Relaxed structures: P4/nmm BaZrN2(001) on F-43m GaAs(100)

2 cells of BaZrN2(001) on 2 of GaAs(100), with [1-10] along [001]; the film is strained by −4.0% and −4.0% in the plane and +5.1% along its normal. The learned potential PET-MAD placed the film on the substrate, for up to three pairs of terminations. DFT then relaxed up to 6 Å on each side of the interface, with the rest of the substrate held and the rest of the film rigid, and the same atoms of each slab alone.

The interface (16 As, 12 Ba, 16 Ga, 24 N and 12 Zr atoms), relaxed in r2SCAN+rVV10:
80
Lattice="3.9949 3.9949 0 -3.9949 3.9949 0 0 0 60.48" pbc="T T F"
Ga -3.994 3.994 6.828
As -0.006 2.286 6.923
As -0.003 5.702 6.922
Ga 1.994 1.995 8.43
Ga 1.993 5.991 8.429
As -2 3.992 9.878
As 1.999 3.991 9.876
Ga 0 0 11.285
Ga 0 3.995 11.285
As 0 1.998 12.697
As 0 5.992 12.697
Ga -1.998 1.998 14.11
Ga 1.998 1.998 14.11
As -1.998 3.995 15.522
As 1.997 3.995 15.522
Ga 0 0 16.935
Ga 0 3.995 16.935
As 0 1.998 18.347
As 0 5.992 18.347
Ga -1.998 1.998 19.76
Ga 1.998 1.998 19.76
As -1.998 3.995 21.172
As 1.997 3.995 21.172
Ga 0 0.001 22.582
Ga 0 3.996 22.583
As 0 1.997 23.988
As 0 5.995 23.988
Ga -1.997 2 25.395
Ga 1.997 1.999 25.395
As -2.192 3.997 26.863
As 2.193 3.997 26.861
Ga 0.002 3.998 27.848
Ba -1.992 1.998 29.56
Ba 2.003 2.003 29.561
N 0.003 3.999 29.8
N -0.002 0.002 30.108
Zr 0.003 3.999 31.945
Zr 0.003 0.003 32.033
N 0.004 2.038 32.784
N -1.96 3.999 32.792
N 1.967 3.999 32.794
N 0.004 5.959 32.786
Zr -1.994 2.002 33.592
Zr 2.001 2.001 33.592
N -1.994 2.002 35.607
N 2.001 2.002 35.607
Ba 0.004 0.004 35.888
Ba 0.004 3.999 35.888
Ba -1.993 2.002 38.481
Ba 2.002 2.002 38.481
N -3.99 3.998 38.761
N 0.005 3.998 38.761
Zr -3.991 3.998 40.778
Zr 0.004 3.998 40.778
N 0.004 2 41.582
N -1.993 3.998 41.578
N 2.002 3.998 41.578
N 0.004 5.995 41.582
Zr -1.994 2.001 42.384
Zr -1.993 5.995 42.384
N -1.994 2.002 44.4
N 2.001 2.002 44.4
Ba 0.004 0.004 44.68
Ba 0.004 3.999 44.68
Ba -1.993 2.002 47.273
Ba 2.002 2.002 47.273
N -3.99 3.998 47.554
N 0.005 3.998 47.554
Zr -3.989 3.998 49.571
Zr 0.006 3.998 49.571
N 0.004 1.998 50.357
N -1.991 3.995 50.356
N 2.004 3.995 50.356
N 0.004 5.993 50.357
Zr -1.995 1.998 51.174
Zr -1.995 5.993 51.174
N -1.998 5.989 53.177
N 1.997 5.989 53.177
Ba -3.986 3.996 53.678
Ba 0.009 3.996 53.678

The strained slab of P4/nmm BaZrN2(001) alone (12 Ba, 24 N and 12 Zr atoms), relaxed in r2SCAN+rVV10:
48
Lattice="3.9949 3.9949 0 -3.9949 3.9949 0 0 0 38.4" pbc="T T F"
Ba -1.985 2.008 7.207
Ba -1.985 6.003 7.208
N 0.003 0.006 7.591
N 0.003 4.001 7.591
Zr 0.006 0.008 9.6
Zr 0.006 4.003 9.6
N 0.006 2.005 10.408
N -1.991 4.003 10.408
N 2.004 4.003 10.408
N 0.006 6 10.408
Zr -1.991 2.006 11.209
Zr 2.004 2.006 11.209
N -1.992 2.006 13.226
N 2.003 2.006 13.226
Ba 0.006 0.009 13.507
Ba 0.006 4.003 13.507
Ba -1.991 2.006 16.1
Ba 2.004 2.006 16.1
N 0.007 0.008 16.381
N 0.007 4.003 16.381
Zr 0.006 0.008 18.397
Zr 0.006 4.003 18.397
N 0.006 2.005 19.201
N -1.991 4.002 19.197
N 2.004 4.002 19.197
N 0.006 6 19.201
Zr -1.991 2.005 20.003
Zr 2.004 2.005 20.003
N -1.992 2.006 22.019
N 2.003 2.006 22.019
Ba 0.006 0.009 22.299
Ba 0.006 4.003 22.299
Ba -1.991 2.006 24.892
Ba 2.004 2.006 24.892
N 0.007 0.008 25.173
N 0.007 4.003 25.173
Zr 0.008 0.008 27.19
Zr 0.008 4.003 27.19
N 0.006 2.002 27.976
N -1.989 3.999 27.975
N 2.006 3.999 27.975
N 0.006 5.997 27.976
Zr -1.993 2.003 28.793
Zr 2.002 2.003 28.793
N -1.996 1.999 30.796
N 1.999 1.999 30.796
Ba -3.984 4 31.297
Ba 0.011 4 31.297
